Relaxed structures from a DFT study of a Ga dangling bond (backed by three N) near the interface of Al2O3 on Al0.25Ga0.75N(0001)

They can include metastable forms and reference structures, such as a clean host or a free molecule. Learned potentials proposed many of the starting structures, and made any amorphous part.

A reaction's end (Al71ClGa56H4N75O79, net moment 1 μB), relaxed in r2SCAN:
286
Lattice="11.4785 0 0 -0.4415 11.47 0 -0.3357 -0.4538 23.5157" pbc="T T T"
N 3.492 0.889 0.017
N 5.577 3.182 0.039
N 8.72 2.402 0.15
N 2.528 4.003 0.124
N 10.946 4.8 0.113
N 7.841 5.5 0.065
N 0.8 10.095 0.061
N 0.354 1.687 0.195
N 4.709 6.295 0.203
N 6.919 8.598 0.184
N 6.534 0.168 0.315
N 1.733 7.085 0.275
N 10.038 7.849 0.324
N 3.947 9.331 0.256
N 9.112 10.925 0.33
Al 5.173 1.463 0.727
Ga 2.18 2.182 0.722
Ga 10.472 3.011 0.747
Ga 7.346 3.724 0.687
Ga 4.321 4.468 0.767
Ga 1.217 5.258 0.802
Ga 9.568 6.005 0.808
Ga 6.537 6.768 0.78
Al 3.483 7.577 0.845
Ga 2.564 10.627 0.76
Ga 10.955 11.344 0.805
Al 8.281 0.724 0.879
Ga 0.352 8.357 0.85
Ga 8.664 9.096 0.9
Al 5.663 9.841 0.86
N 5.165 1.398 2.67
N 2.147 2.174 2.696
N 10.509 2.976 2.701
N 7.391 3.733 2.686
N 4.308 4.497 2.724
N 6.515 6.807 2.733
N 3.39 7.566 2.732
N 5.654 9.9 2.746
N 2.545 10.675 2.72
N 10.941 11.378 2.747
N 8.233 0.69 2.758
N 1.233 5.311 2.753
N 9.605 6.021 2.76
N 0.386 8.313 2.791
N 8.717 9.098 2.815
Al 6.496 0.191 3.34
Al 3.437 0.938 3.334
Ga 0.359 1.704 3.349
Ga 5.63 3.199 3.316
Ga 2.54 3.982 3.339
Ga 4.745 6.29 3.349
Ga 3.862 9.371 3.346
Ga 8.728 2.482 3.351
Ga 10.943 4.755 3.373
Ga 7.824 5.511 3.353
Al 1.675 7.051 3.371
Ga 10.061 7.814 3.381
Ga 6.944 8.587 3.405
Ga 0.801 10.122 3.394
Ga 9.156 10.899 3.391
N 6.514 0.189 5.24
N 3.398 0.905 5.251
N 0.307 1.729 5.306
N 8.776 2.487 5.311
N 5.633 3.221 5.273
N 2.535 3.984 5.292
N 10.921 4.717 5.331
N 7.802 5.558 5.304
N 4.788 6.322 5.306
N 1.656 7.044 5.268
N 10.025 7.848 5.332
N 3.831 9.396 5.298
N 0.816 10.136 5.339
N 9.162 10.848 5.344
N 6.979 8.573 5.355
Ga 8.277 0.691 5.924
Ga 5.168 1.438 5.902
Ga 2.092 2.199 5.941
Al 10.503 2.969 5.935
Ga 7.402 3.748 5.902
Ga 4.311 4.515 5.886
Ga 1.215 5.263 5.945
Ga 9.598 6.033 5.914
Al 6.521 6.817 5.907
Ga 3.42 7.588 5.908
Ga 0.339 8.336 5.931
Al 8.725 9.096 5.93
Ga 5.624 9.88 5.914
Al 2.541 10.642 5.921
Ga 11.379 -0.073 5.959
N 10.504 2.92 7.84
N 7.422 3.723 7.85
N 4.262 4.505 7.828
N 6.522 6.822 7.795
N 8.741 9.11 7.827
N 2.553 10.618 7.82
N -0.071 -0.039 7.919
N 8.28 0.726 7.887
N 5.154 1.456 7.854
N 2.054 2.235 7.92
N 1.246 5.235 7.92
N 9.609 6.02 7.856
N 3.423 7.63 7.857
N 0.34 8.326 7.879
N 5.574 9.892 7.864
Al 8.746 2.487 8.423
Ga 5.622 3.248 8.435
Ga 4.747 6.309 8.409
Ga 6.948 8.632 8.442
Ga 6.498 0.208 8.51
Ga 3.39 0.929 8.511
Al 0.324 1.701 8.536
Al 2.566 3.978 8.475
Ga 10.902 4.732 8.504
Ga 7.831 5.54 8.464
Ga 1.671 7.062 8.498
Ga 10.05 7.801 8.496
Al 3.84 9.385 8.457
Ga 0.793 10.106 8.534
Ga 9.182 10.896 8.506
N 8.789 2.576 10.287
N 4.751 6.289 10.331
N 3.822 9.414 10.345
N 5.6 3.283 10.374
N 2.649 3.985 10.386
N 7.798 5.571 10.416
N 10.055 7.761 10.438
N 6.915 8.717 10.38
N 6.465 0.225 10.48
N 3.363 0.894 10.486
N 0.297 1.695 10.489
N 10.883 4.721 10.478
N 1.681 7.04 10.469
N 0.826 10.056 10.502
N 9.195 10.891 10.463
Ga 7.396 3.752 10.916
Ga 1.237 5.213 10.888
Ga 8.312 0.8 11.05
Ga 5.122 1.524 11.028
Al 10.463 2.955 11.042
Al 4.377 4.57 10.98
Ga 6.48 6.886 10.953
Ga 3.475 7.601 10.976
Ga 8.738 9.099 10.994
Al 5.55 9.92 10.984
Ga 2.08 2.235 11.065
Ga 0.327 8.261 11.138
Al 2.53 10.6 11.108
Ga -0.079 -0.169 11.187
Ga 9.533 6.02 11.174
O 4.746 4.746 12.742
O 1.209 4.997 12.723
O 6.552 7.374 12.723
O 5.093 9.87 12.703
O 7.35 3.381 12.752
O 3.813 7.424 12.788
O 9.144 8.828 12.805
O 4.75 2.005 12.861
O 10.446 3.025 12.866
O 2.49 10.775 12.903
O 1.881 2.421 12.997
O 8.976 6.076 13.017
O 0.264 7.864 13.045
O -0.321 10.726 13.006
Cl 7.32 10.802 13.147
H 8.59 10.951 13.286
Al 5.706 3.38 13.62
Al 8.12 7.605 13.557
Al 8.807 2.863 13.724
Al 0.542 3.58 13.675
Al 5.23 8.271 13.706
Al 3.968 5.979 13.814
Al 0.863 6.371 13.787
Al 4.038 10.758 13.896
Al 3.331 2.155 13.987
Al 10.586 9.117 13.973
Al 1.094 11.132 14.167
O -0.344 5.351 14.598
O 8.765 1.33 14.661
O 2.401 6.144 14.691
O 5.555 0.37 14.845
O 4.139 3.545 14.839
Al 9.348 5.699 14.799
O 6.951 8.514 14.783
O 5.078 6.749 14.921
O 4.193 9.295 14.898
O 3.144 0.633 14.963
O 9.628 7.59 15.005
O 0.466 0.787 15.1
O 6.687 2.897 15.085
O 9.039 3.952 15.053
O 0.736 9.622 15.118
O 9.477 10.181 15.12
Al 10.199 0.436 15.325
Al 7.069 1.078 15.43
O 0.87 3.347 15.412
O 7.524 5.839 15.517
Al 7.997 9.519 15.86
Al 6.492 7.202 16.014
Al 7.512 4.124 16.174
Al -0.113 4.735 16.337
Al 4.551 0.747 16.376
O 7.304 11.014 16.424
Al 2.349 6.34 16.453
Al 0.575 1.932 16.58
Al 4.357 3.861 16.584
Al 4.021 9.022 16.593
O 10.348 1.25 16.846
O 9.747 5.683 16.821
O 2.505 8.091 16.763
Al 0.988 9.113 16.781
O 0.734 6.13 16.914
Al 9.656 7.466 16.924
O 6.179 1.342 17.046
O 7.993 8.153 16.999
O 3.825 2.258 17.122
O 5.938 4.422 17.223
O 5.307 7.93 17.229
O 3.274 5.104 17.305
O 10.807 8.785 17.308
O 3.966 10.661 17.319
O -0.201 3.406 17.56
O 8.495 3.694 17.668
Al 7.184 0.293 17.946
O 1.537 1.33 18.013
Al 9.621 2.386 17.973
O 1.573 9.813 18.364
Al 9.08 5.244 18.56
O 8.494 1.118 18.677
Al 3.264 2.229 18.805
O 9.732 7.114 18.868
Al 5.893 4.541 19.047
Al 5.073 7.577 18.955
Al 10.282 9.212 18.985
Al 1.532 -0.084 19.115
O 5.915 10.708 19.097
O 2.107 3.59 19.216
O 8.688 10.025 19.206
Al 4.1 10.574 19.233
O -0.622 10.924 19.196
Al 0.283 3.368 19.349
Al 2.933 5.215 19.253
O 4.655 5.915 19.311
O 3.75 8.733 19.263
O 1.698 6.561 19.368
O 3.412 0.527 19.482
O 10.569 2.065 19.503
O 4.786 3.189 19.522
O 10.643 4.841 19.501
Al 1.952 8.366 19.525
Al 9.858 0.394 19.576
O 7.528 5.122 19.572
Al -0.174 6.572 19.692
Al 7.118 9.599 19.724
O 6.504 8.007 19.808
O 0.127 8.428 19.952
O 1.59 -0.344 21.026
O 6.707 1.988 21.217
O 0.547 3.532 21.226
O 3.044 5.036 21.178
O 3.993 10.529 21.199
O 9.294 0.526 21.298
O 2.052 8.59 21.346
O 3.404 2.206 21.433
Al 5.222 2.851 21.417
O 5.79 4.673 21.422
O 8.928 3.765 21.47
Al 7.586 5.045 21.513
O 10.82 6.29 21.458
O 7.236 9.674 21.495
Al 3.188 0.379 21.555
O 8.018 6.84 21.604
O 4.822 7.557 21.594
O 10.02 9.197 21.614
Al 0.476 9.517 21.629
Al 10.587 4.467 21.713
Al 8.327 2.035 21.768
Al 2.238 3.555 21.76
Al 6.624 7.991 21.757
Al 4.468 5.811 21.853
Al 3.672 8.921 21.909
Al 9.628 7.459 22.013
Al 8.745 10.394 22.03
H 0.013 1.211 22.689
H 6.226 -0.303 22.804
H 1.361 6.653 22.77

A reaction's end (Al71ClGa56H4N75O79, net moment 1 μB), relaxed in r2SCAN:
286
Lattice="11.4785 0 0 -0.4415 11.47 0 -0.3357 -0.4538 23.5157" pbc="T T T"
N 3.497 0.893 0.011
N 5.579 3.184 0.025
N 8.72 2.403 0.139
N 2.529 4.005 0.118
N 10.948 4.801 0.116
N 7.843 5.501 0.055
N 0.801 10.095 0.055
N 0.355 1.687 0.186
N 4.713 6.296 0.194
N 6.922 8.599 0.178
N 6.536 0.168 0.309
N 1.734 7.083 0.267
N 10.04 7.85 0.317
N 3.951 9.332 0.254
N 9.116 10.927 0.324
Al 5.177 1.465 0.722
Ga 2.18 2.183 0.716
Ga 10.472 3.008 0.743
Ga 7.349 3.725 0.68
Ga 4.322 4.468 0.759
Ga 1.22 5.258 0.804
Ga 9.567 6.006 0.807
Ga 6.539 6.767 0.774
Al 3.484 7.574 0.838
Ga 0.355 8.354 0.845
Ga 2.565 10.629 0.752
Ga 10.957 11.345 0.802
Al 8.282 0.724 0.872
Ga 8.667 9.097 0.894
Al 5.667 9.841 0.857
N 5.164 1.393 2.663
N 2.145 2.167 2.688
N 10.506 2.968 2.695
N 7.39 3.725 2.677
N 4.307 4.488 2.716
N 6.514 6.795 2.727
N 3.388 7.555 2.722
N 5.654 9.89 2.741
N 2.543 10.667 2.709
N 10.941 11.37 2.744
N 8.232 0.682 2.751
N 1.231 5.301 2.752
N 9.603 6.012 2.758
N 0.386 8.303 2.784
N 8.718 9.089 2.81
Al 6.494 0.182 3.33
Al 3.433 0.93 3.322
Ga 0.358 1.698 3.343
Ga 8.727 2.475 3.345
Ga 5.631 3.194 3.309
Ga 2.54 3.973 3.335
Ga 4.743 6.28 3.343
Ga 3.857 9.36 3.333
Ga 10.941 4.743 3.373
Ga 7.823 5.499 3.351
Al 1.674 7.04 3.367
Ga 10.062 7.803 3.375
Ga 6.944 8.574 3.394
Ga 0.801 10.111 3.384
Ga 9.155 10.89 3.384
N 6.507 0.171 5.232
N 3.389 0.887 5.238
N 0.301 1.716 5.302
N 8.773 2.469 5.309
N 5.635 3.211 5.268
N 2.534 3.968 5.289
N 10.916 4.695 5.335
N 7.8 5.535 5.307
N 4.783 6.305 5.302
N 1.652 7.025 5.265
N 10.024 7.826 5.329
N 6.977 8.547 5.346
N 3.821 9.375 5.283
N 0.815 10.116 5.33
N 9.16 10.827 5.343
Ga 11.385 -0.088 5.938
Ga 8.272 0.673 5.909
Ga 5.156 1.428 5.876
Ga 2.086 2.184 5.935
Al 10.495 2.948 5.937
Ga 7.403 3.725 5.909
Ga 4.307 4.498 5.883
Ga 1.212 5.244 5.942
Ga 9.595 6.012 5.914
Al 6.516 6.791 5.898
Ga 3.414 7.569 5.904
Ga 0.338 8.317 5.926
Al 8.721 9.069 5.913
Ga 5.614 9.852 5.883
Al 2.538 10.623 5.909
N 5.13 1.445 7.826
N 4.256 4.481 7.829
N 6.515 6.786 7.791
N 8.733 9.07 7.819
N 5.554 9.849 7.831
N 2.551 10.594 7.812
N -0.059 -0.06 7.901
N 8.266 0.691 7.888
N 2.041 2.216 7.921
N 10.484 2.887 7.855
N 7.428 3.688 7.873
N 1.238 5.209 7.925
N 9.605 5.991 7.866
N 3.413 7.605 7.859
N 0.335 8.303 7.882
Ga 6.448 0.169 8.428
Al 8.739 2.443 8.44
Ga 5.614 3.224 8.431
Ga 4.737 6.283 8.406
Ga 6.925 8.598 8.406
Ga 9.203 10.859 8.432
Ga 3.376 0.908 8.498
Al 0.319 1.676 8.536
Al 2.56 3.954 8.476
Ga 10.9 4.7 8.505
Ga 7.825 5.511 8.47
Ga 1.663 7.034 8.502
Ga 10.055 7.767 8.487
Al 3.828 9.357 8.454
Ga 0.798 10.082 8.528
N 4.744 6.264 10.332
N 6.399 0.179 10.384
N 8.766 2.429 10.359
N 5.597 3.254 10.378
N 2.646 3.96 10.394
N 7.796 5.52 10.435
N 6.891 8.68 10.356
N 3.818 9.388 10.35
N 9.221 10.841 10.4
N 3.353 0.869 10.478
N 0.286 1.659 10.5
N 10.857 4.668 10.489
N 1.665 7.008 10.485
N 10.049 7.738 10.464
N 0.834 10.031 10.504
Ga 8.237 0.625 10.777
Ga 8.711 9.055 10.845
Ga 7.392 3.696 10.928
Ga 1.222 5.176 10.89
Ga 5.1 1.501 11.016
Al 4.374 4.547 10.984
Ga 6.47 6.845 10.957
Ga 3.464 7.576 10.973
Al 5.541 9.893 10.979
Ga 2.074 2.208 11.06
Al 10.454 2.905 11.062
Al 2.536 10.582 11.115
Ga -0.064 -0.205 11.193
Ga 9.53 5.985 11.178
Ga 0.334 8.249 11.153
O 4.773 4.756 12.744
O 1.175 4.968 12.731
O 6.535 7.36 12.726
O 5.188 9.876 12.709
O 7.372 3.324 12.763
O 3.814 7.435 12.788
O 8.981 8.981 12.819
Cl 7.984 0.016 12.9
O 4.745 2.008 12.859
O 10.415 2.967 12.894
O 2.542 10.79 12.913
O 1.877 2.396 12.998
O 9.004 6.173 13.026
O -0.274 10.679 13.017
O 0.226 7.87 13.076
H 8.571 9.851 13.056
Al 5.707 3.379 13.62
Al 8.053 7.589 13.609
Al 0.543 3.532 13.67
Al 5.224 8.298 13.693
Al 8.799 2.906 13.807
Al 3.988 5.992 13.818
Al 0.869 6.363 13.78
Al 4.12 10.781 13.869
Al 3.332 2.169 13.993
Al 10.685 9.15 14.088
Al 1.132 11.169 14.175
O -0.343 5.397 14.622
O 2.41 6.153 14.682
O 4.138 3.567 14.835
Al 9.38 5.777 14.817
O 6.955 8.601 14.756
O 5.565 0.415 14.859
O 8.784 1.471 14.881
O 5.083 6.794 14.923
O 4.205 9.329 14.889
O 3.129 0.67 14.985
O 9.643 7.671 15.003
O 0.457 0.813 15.081
O 6.681 2.964 15.101
O 9.034 4.053 15.058
O 9.457 10.217 15.1
O 0.746 9.656 15.152
Al 10.195 0.464 15.356
O 0.865 3.36 15.409
Al 7.062 1.142 15.478
O 7.533 5.936 15.474
Al 7.993 9.572 15.874
Al 6.484 7.269 16.02
Al 7.516 4.2 16.172
Al -0.106 4.756 16.338
Al 4.537 0.771 16.381
Al 2.354 6.36 16.448
O 7.283 11.045 16.439
Al 0.593 1.937 16.59
Al 4.37 3.888 16.582
Al 4.018 9.055 16.584
O 9.741 5.74 16.822
O 2.508 8.113 16.754
Al 0.998 9.134 16.815
O 10.411 1.199 16.918
O 0.743 6.144 16.926
Al 9.647 7.515 16.957
O 7.979 8.191 16.989
O 6.163 1.379 17.072
O 3.823 2.29 17.118
O 5.951 4.48 17.218
O 5.305 7.973 17.23
O 3.285 5.129 17.297
O 10.805 8.827 17.321
O 3.962 10.685 17.32
O -0.204 3.417 17.546
O 8.511 3.723 17.647
Al 7.173 0.327 17.966
O 1.557 1.344 18.021
Al 9.631 2.4 17.96
O 1.584 9.832 18.382
Al 9.084 5.263 18.56
O 8.492 1.153 18.676
Al 3.264 2.249 18.805
O 9.731 7.156 18.876
Al 5.075 7.601 18.957
Al 10.285 9.235 19.016
Al 1.541 -0.065 19.134
Al 5.896 4.569 19.054
O 5.913 10.728 19.104
O 2.105 3.613 19.201
Al 2.939 5.231 19.25
O 8.686 10.053 19.187
Al 4.101 10.592 19.24
O -0.613 10.941 19.229
Al 0.283 3.396 19.344
O 4.657 5.939 19.306
O 3.754 8.753 19.265
O 1.707 6.579 19.368
O 3.422 0.546 19.486
O 10.569 2.095 19.503
O 4.785 3.215 19.509
O 10.653 4.872 19.469
Al 1.964 8.379 19.539
Al 9.863 0.421 19.566
O 7.538 5.138 19.565
Al -0.165 6.59 19.691
Al 7.122 9.619 19.721
O 6.514 8.024 19.796
O 0.141 8.44 19.956
O 1.605 -0.333 21.034
O 6.712 2.007 21.198
O 0.55 3.56 21.217
O 3.05 5.047 21.171
O 4 10.541 21.2
O 9.295 0.537 21.288
O 3.407 2.222 21.424
Al 5.225 2.863 21.412
O 5.796 4.687 21.404
O 2.062 8.601 21.352
O 8.937 3.777 21.462
Al 7.593 5.054 21.513
O 10.82 6.295 21.451
O 7.241 9.684 21.49
Al 3.199 0.393 21.559
O 8.021 6.85 21.596
O 4.829 7.568 21.583
O 10.018 9.204 21.594
Al 0.484 9.528 21.632
Al 10.591 4.476 21.729
Al 8.33 2.046 21.759
Al 2.24 3.57 21.758
Al 4.473 5.822 21.846
Al 6.63 8.001 21.752
Al 3.682 8.932 21.911
Al 9.629 7.466 22.008
Al 8.751 10.406 22.024
H 0.012 1.208 22.68
H 6.227 -0.306 22.799
H 1.362 6.648 22.762

A reaction's end (Al71ClGa56H4N75O79, net moment 1 μB), relaxed in r2SCAN under constraints:
286
Lattice="11.4785 0 0 -0.4415 11.47 0 -0.3357 -0.4538 23.5157" pbc="T T T"
N 3.498 0.894 0.011
N 5.58 3.185 0.026
N 8.721 2.404 0.139
N 2.53 4.006 0.117
N 10.948 4.801 0.115
N 7.844 5.502 0.056
N 0.801 10.095 0.055
N 0.356 1.688 0.186
N 4.713 6.297 0.193
N 6.923 8.6 0.177
N 6.537 0.169 0.309
N 1.735 7.084 0.266
N 10.041 7.851 0.316
N 3.952 9.333 0.254
N 9.116 10.928 0.323
Al 5.177 1.466 0.722
Ga 2.181 2.184 0.715
Ga 10.473 3.009 0.742
Ga 7.35 3.725 0.679
Ga 4.323 4.469 0.758
Ga 1.22 5.259 0.802
Ga 9.568 6.007 0.805
Ga 6.54 6.768 0.773
Al 3.485 7.576 0.837
Ga 0.355 8.355 0.844
Ga 2.566 10.629 0.751
Ga 10.958 11.346 0.802
Al 8.283 0.725 0.872
Ga 8.668 9.098 0.894
Al 5.668 9.842 0.857
N 5.165 1.394 2.664
N 2.146 2.169 2.688
N 10.507 2.969 2.695
N 7.392 3.727 2.677
N 4.308 4.49 2.715
N 6.515 6.797 2.726
N 3.389 7.557 2.722
N 5.655 9.892 2.741
N 2.544 10.669 2.709
N 10.942 11.371 2.744
N 8.233 0.684 2.752
N 1.232 5.303 2.751
N 9.604 6.014 2.757
N 0.388 8.304 2.783
N 8.719 9.091 2.81
Al 6.495 0.184 3.33
Al 3.434 0.931 3.322
Ga 0.359 1.7 3.342
Ga 8.728 2.476 3.345
Ga 5.631 3.196 3.308
Ga 2.541 3.974 3.334
Ga 7.824 5.501 3.35
Ga 4.744 6.281 3.342
Ga 3.858 9.361 3.332
Ga 10.942 4.745 3.371
Al 1.675 7.042 3.366
Ga 10.063 7.804 3.374
Ga 6.945 8.575 3.393
Ga 0.802 10.113 3.384
Ga 9.156 10.891 3.385
N 6.509 0.173 5.234
N 3.39 0.889 5.238
N 0.303 1.718 5.302
N 8.774 2.47 5.31
N 5.636 3.213 5.267
N 2.535 3.97 5.288
N 10.917 4.698 5.334
N 7.802 5.538 5.306
N 4.784 6.308 5.301
N 1.653 7.028 5.264
N 10.026 7.829 5.328
N 6.978 8.55 5.346
N 3.822 9.378 5.282
N 0.816 10.118 5.33
N 9.16 10.83 5.345
Ga 11.387 -0.086 5.938
Ga 8.273 0.676 5.91
Ga 5.156 1.43 5.875
Ga 2.088 2.187 5.935
Al 10.498 2.951 5.935
Ga 7.403 3.729 5.906
Ga 4.308 4.501 5.881
Ga 1.213 5.247 5.941
Ga 9.596 6.015 5.913
Al 6.517 6.794 5.898
Ga 3.415 7.571 5.903
Ga 0.339 8.319 5.926
Al 8.722 9.071 5.913
Ga 5.615 9.853 5.883
Al 2.54 10.625 5.909
N 5.131 1.448 7.825
N 4.257 4.483 7.828
N 6.516 6.79 7.79
N 8.735 9.072 7.819
N 5.555 9.851 7.831
N 2.553 10.597 7.812
N -0.057 -0.058 7.901
N 8.268 0.695 7.897
N 2.043 2.219 7.92
N 10.489 2.892 7.852
N 7.428 3.693 7.87
N 1.241 5.212 7.923
N 9.607 5.995 7.865
N 3.414 7.607 7.857
N 0.337 8.306 7.881
Ga 6.443 0.169 8.427
Al 8.744 2.456 8.43
Ga 5.615 3.227 8.43
Ga 4.737 6.286 8.406
Ga 6.926 8.601 8.409
Ga 9.209 10.857 8.431
Ga 3.377 0.91 8.5
Al 0.321 1.679 8.536
Al 2.561 3.957 8.476
Ga 10.903 4.705 8.504
Ga 7.827 5.516 8.469
Ga 1.664 7.037 8.502
Ga 10.057 7.77 8.489
Al 3.828 9.358 8.454
Ga 0.8 10.084 8.53
N 4.745 6.266 10.33
N 3.82 9.391 10.348
N 6.404 0.183 10.39
N 8.771 2.445 10.352
N 5.6 3.256 10.377
N 2.648 3.963 10.393
N 7.798 5.525 10.433
N 6.893 8.683 10.358
N 9.22 10.847 10.407
N 3.356 0.872 10.479
N 0.288 1.663 10.499
N 10.861 4.675 10.488
N 1.666 7.012 10.484
N 10.05 7.744 10.464
N 0.834 10.035 10.505
Ga 8.244 0.642 10.714
Ga 7.392 3.703 10.927
Ga 1.225 5.18 10.891
Ga 8.711 9.059 10.855
Ga 5.101 1.505 11.021
Al 4.376 4.55 10.983
Ga 6.47 6.847 10.956
Ga 3.465 7.578 10.975
Al 5.544 9.894 10.987
Ga 2.076 2.211 11.061
Al 10.46 2.912 11.061
Al 2.537 10.583 11.117
Ga -0.062 -0.201 11.2
Ga 9.531 5.989 11.179
Ga 0.335 8.252 11.155
O 4.778 4.753 12.741
O 1.179 4.972 12.731
O 6.532 7.357 12.725
O 5.155 9.854 12.705
O 7.375 3.317 12.758
O 3.805 7.418 12.79
O 8.988 8.973 12.824
O 4.743 2.01 12.86
O 10.417 2.972 12.89
O 2.535 10.792 12.915
Cl 7.928 -0.08 12.986
O 1.877 2.401 12.998
O 9.002 6.168 13.025
O -0.277 10.68 13.019
O 0.227 7.871 13.076
H 8.556 9.842 13.056
Al 5.71 3.378 13.617
Al 8.05 7.584 13.609
Al 0.544 3.536 13.671
Al 5.214 8.286 13.695
Al 8.803 2.906 13.805
Al 3.983 5.977 13.823
Al 0.87 6.365 13.782
Al 4.109 10.768 13.872
Al 3.33 2.17 13.995
Al 10.68 9.149 14.089
Al 1.128 11.171 14.178
O -0.342 5.395 14.622
O 2.407 6.149 14.69
O 4.135 3.574 14.833
Al 9.38 5.776 14.818
O 6.951 8.591 14.757
O 5.548 0.41 14.859
O 8.792 1.475 14.876
O 5.081 6.784 14.924
O 4.198 9.318 14.894
O 3.116 0.674 14.99
O 9.642 7.665 15.004
O 0.451 0.814 15.079
O 6.682 2.957 15.094
O 9.035 4.052 15.057
O 9.467 10.209 15.114
O 0.747 9.656 15.152
Al 10.192 0.46 15.357
O 0.865 3.359 15.41
Al 7.063 1.125 15.457
O 7.532 5.93 15.473
Al 7.992 9.566 15.869
Al 6.483 7.263 16.02
Al 7.515 4.193 16.169
Al -0.108 4.753 16.339
Al 4.535 0.77 16.381
O 7.282 11.042 16.431
Al 2.351 6.357 16.454
Al 0.591 1.934 16.589
Al 4.369 3.888 16.582
Al 4.015 9.051 16.59
O 9.74 5.737 16.822
O 2.504 8.11 16.761
Al 0.997 9.136 16.816
O 10.41 1.193 16.921
O 0.741 6.137 16.933
Al 9.646 7.513 16.958
O 7.977 8.188 16.989
O 6.164 1.376 17.059
O 3.823 2.291 17.119
O 5.951 4.477 17.217
O 5.303 7.968 17.231
O 3.285 5.128 17.301
O 10.807 8.823 17.324
O 3.96 10.684 17.321
O -0.207 3.413 17.546
O 8.51 3.72 17.646
Al 7.172 0.326 17.957
O 1.557 1.344 18.022
Al 9.629 2.396 17.958
O 1.584 9.833 18.383
Al 9.084 5.26 18.559
O 8.489 1.149 18.674
Al 3.263 2.249 18.804
O 9.73 7.153 18.878
Al 5.076 7.599 18.958
Al 10.285 9.233 19.016
Al 1.54 -0.065 19.134
Al 5.897 4.567 19.052
O 5.914 10.729 19.099
O 2.104 3.612 19.203
O 8.686 10.052 19.187
Al 4.102 10.592 19.239
O -0.613 10.939 19.231
Al 0.281 3.392 19.344
Al 2.939 5.23 19.251
O 4.659 5.937 19.308
O 3.755 8.752 19.264
O 1.709 6.578 19.371
O 3.422 0.547 19.487
O 10.566 2.093 19.504
O 4.786 3.214 19.51
O 10.653 4.87 19.471
Al 1.964 8.378 19.539
Al 9.861 0.419 19.564
O 7.538 5.136 19.565
Al -0.165 6.588 19.69
Al 7.121 9.621 19.719
O 6.515 8.025 19.796
O 0.141 8.438 19.957
O 1.605 -0.332 21.035
O 6.712 2.006 21.2
O 0.55 3.557 21.217
O 3.05 5.046 21.172
O 4.002 10.541 21.2
O 9.294 0.537 21.287
O 3.408 2.222 21.425
Al 5.226 2.863 21.412
O 5.797 4.687 21.406
O 2.063 8.602 21.352
O 8.936 3.777 21.462
Al 7.593 5.054 21.512
O 10.82 6.294 21.451
O 7.241 9.686 21.489
Al 3.2 0.393 21.558
O 8.021 6.849 21.596
O 4.83 7.569 21.583
O 10.018 9.204 21.595
Al 0.485 9.529 21.631
Al 10.591 4.475 21.727
Al 8.33 2.046 21.758
Al 2.24 3.569 21.757
Al 4.473 5.822 21.845
Al 6.631 8.002 21.751
Al 3.683 8.932 21.91
Al 9.63 7.466 22.006
Al 8.75 10.406 22.023
H 0.013 1.209 22.68
H 6.228 -0.304 22.799
H 1.363 6.649 22.761
